Relaxed crystal structures

Na6VBr8 (Fm-3m), relaxed in r2SCAN+U+rVV10:
{"group": "Fm-3m", "cell": {"a": 11.692}, "sites": [["Na", "24d", 0, 0.25, 0.25], ["V", "4a", 0, 0, 0], ["Br", "8c", 0.25, 0.25, 0.25], ["Br", "24e", 0.2302, 0, 0]]}

VOBr (Pmmn), relaxed in r2SCAN+U+rVV10:
{"group": "Pmmn", "origin": 2, "cell": {"a": 3.759, "b": 3.418, "c": 8.42}, "sites": [["V", "2b", 0.25, 0.75, 0.1069], ["O", "2a", 0.25, 0.25, 0.9599], ["Br", "2a", 0.25, 0.25, 0.3269]]}

VIBr2 (P-1), relaxed in r2SCAN+U+rVV10:
{"group": "P-1", "cell": {"a": 6.443, "b": 6.581, "c": 6.688, "alpha": 82.06, "beta": 62.16, "gamma": 74.82}, "sites": [["V", "2i", 0.1745, 0.0001, 0.1639], ["I", "2i", 0.2225, 0.746, 0.501], ["Br", "2i", 0.0773, 0.2295, 0.8615], ["Br", "2i", 0.4383, 0.2311, 0.1355]]}

Rb3V2Br9 (P63/mmc), relaxed in r2SCAN+U+rVV10:
{"group": "P6_3/mmc", "cell": {"a": 7.355, "c": 18.413}, "sites": [["Rb", "2b", 0, 0, 0.25], ["Rb", "4f", "1/3", "2/3", 0.0732], ["V", "4f", "1/3", "2/3", 0.8428], ["Br", "6h", 0.5071, 0.0142, 0.25], ["Br", "12k", 0.8312, 0.6624, 0.0874]]}

Tl3V2Br9 (P63/mmc), relaxed in r2SCAN+U+rVV10:
{"group": "P6_3/mmc", "cell": {"a": 7.244, "c": 18.186}, "sites": [["Tl", "2b", 0, 0, 0.25], ["Tl", "4f", "1/3", "2/3", 0.0613], ["V", "4f", "1/3", "2/3", 0.8418], ["Br", "6h", 0.5051, 0.0102, 0.25], ["Br", "12k", 0.8325, 0.665, 0.0859]]}

V2Br5Cl (Cm), relaxed in r2SCAN+U+rVV10:
{"group": "Cm", "cell": {"a": 6.484, "b": 10.834, "c": 6.57, "beta": 110.21}, "sites": [["V", "4b", 0, 0.169, 0], ["Cl", "2a", 0.2011, 0, 0.2172], ["Br", "2a", 0.7672, 0, 0.7554], ["Br", "4b", 0.2561, 0.322, 0.2388], ["Br", "4b", 0.7465, 0.3253, 0.7647]]}

Cs3V2Br9 (P-3m1), relaxed in r2SCAN+U+rVV10:
{"group": "P-3m1", "cell": {"a": 7.47, "c": 9.228}, "sites": [["Cs", "1a", 0, 0, 0], ["Cs", "2d", "1/3", "2/3", 0.6595], ["V", "2d", "1/3", "2/3", 0.1799], ["Br", "3e", 0.5, 0, 0], ["Br", "6i", 0.1724, 0.3448, 0.321]]}

V2Br5Cl (P1), relaxed in r2SCAN+U+rVV10:
{"group": "P1", "cell": {"a": 6.485, "b": 6.313, "c": 7.132, "alpha": 63.2, "beta": 116.58, "gamma": 120.82}, "sites": [["V", "1a", 0.3333, 0.6667, 0], ["V", "1a", 0.672, 0.3444, -0.0015], ["Cl", "1a", 0.4424, 0.9332, 0.2144], ["Br", "1a", 0.0855, 0.2785, 0.2401], ["Br", "1a", 0.7309, 0.5674, 0.2408], ["Br", "1a", 0.5744, 0.0868, 0.7569], ["Br", "1a", 0.9219, 0.7363, 0.7603], ["Br", "1a", 0.2739, 0.4406, 0.759]]}

V2Br5Cl (Fdd2), relaxed in r2SCAN+U+rVV10:
{"group": "Fdd2", "cell": {"a": 10.716, "b": 21.632, "c": 7.427}, "sites": [["V", "16b", 0.0004, 0.085, 0], ["Cl", "8a", 0, 0, 0.2104], ["Br", "8a", 0, 0, 0.7605], ["Br", "16b", 0.2417, 0.0871, 0.0038], ["Br", "16b", 0.2409, 0.911, 0]]}
